Relaxed surfaces of W7N28TiSi13 (R3)

Miller indices refer to the conventional cell with roughly a = 7.7 Å, c = 30.9 Å. A slab's termination, or an adsorbate's site, needn't be the most stable one. Unless it was free, the lattice is the bulk crystal's, which may come from another functional.

A (0001) slab (56 N, 26 Si, 2 Ti and 14 W atoms), relaxed in r2SCAN with the first 42 atoms held:
98
Lattice="7.6825 0 0 -3.8412 6.6532 0 0 0 32.0731" pbc="T T F"
N 0 0 12.15
N 4.939 0.949 12.144
N 2.194 1.901 12.144
N -0.559 2.853 12.142
N 4.391 3.803 12.144
N 1.65 4.743 12.142
N -1.091 5.711 12.142
Si 4.911 0.955 13.895
Si 2.213 1.922 13.895
Si -0.582 2.883 13.892
Si 4.4 3.776 13.895
Si 1.636 4.708 13.892
Si -1.054 5.716 13.892
Ti 0 0 14.067
N 3.841 2.218 14.39
N 1.062 3.143 14.388
N -1.65 4.162 14.388
N 0.588 6.001 14.388
N 1.81 0.353 14.459
N 6.472 1.391 14.459
N 3.242 4.909 14.459
N 0 0 17.614
N 4.938 0.95 17.627
N 2.195 1.902 17.627
N -0.548 2.852 17.627
N 4.391 3.802 17.627
N 1.646 4.753 17.627
N -1.097 5.702 17.627
Si 3.292 0.634 18.125
Si 0.549 1.587 18.127
Si 5.488 2.534 18.125
Si 2.744 3.486 18.125
Si 0 4.435 18.128
Si -2.742 5.384 18.127
Si 2.193 6.336 18.127
N 3.29 0.633 19.873
N 0.548 1.584 19.872
N 5.489 2.533 19.873
N 2.744 3.488 19.873
N 0 4.435 19.874
N -2.743 5.386 19.872
N 2.195 6.336 19.872
N 1.646 0.317 7.38
N 6.585 1.267 7.38
N 3.841 2.218 7.381
N 1.097 3.168 7.381
N -1.646 4.119 7.381
N 3.292 5.069 7.38
N 0.549 6.019 7.381
Si 0 0 7.882
Si 4.939 0.95 7.881
Si 2.195 1.901 7.881
Si -0.549 2.851 7.881
Si 4.39 3.802 7.881
Si 1.647 4.752 7.881
Si -1.097 5.703 7.881
N 0 0 9.63
N 4.94 0.95 9.629
N 2.193 1.9 9.629
N -0.551 2.851 9.629
N 4.39 3.804 9.629
N 1.648 4.75 9.629
N -1.097 5.705 9.629
W 1.647 0.318 10.889
W 6.584 1.267 10.889
W 3.841 2.218 10.886
W 1.095 3.165 10.886
W -1.647 4.122 10.886
W 3.294 5.068 10.889
W 0.552 6.019 10.886
W 0 0 21.132
W 4.937 0.948 21.13
W 2.194 1.904 21.13
W -0.548 2.85 21.133
W 4.393 3.801 21.13
W 1.648 4.754 21.133
W -1.099 5.703 21.133
N 3.282 0.634 22.387
N 0.549 1.586 22.389
N 5.492 2.525 22.387
N 2.75 3.494 22.387
N 0 4.435 22.387
N -2.743 5.385 22.389
N 2.193 6.336 22.389
Si 3.26 0.664 24.138
Si 0.558 1.558 24.141
Si 5.477 2.491 24.138
Si 2.787 3.498 24.138
Si -2.771 5.391 24.141
Si 2.213 6.357 24.141
Ti 0 4.435 24.293
N 0 0 24.636
N 4.904 0.926 24.635
N 2.191 1.944 24.635
N 4.429 3.784 24.635
N -0.599 2.694 24.708
N 1.808 4.788 24.708
N -1.209 5.825 24.708
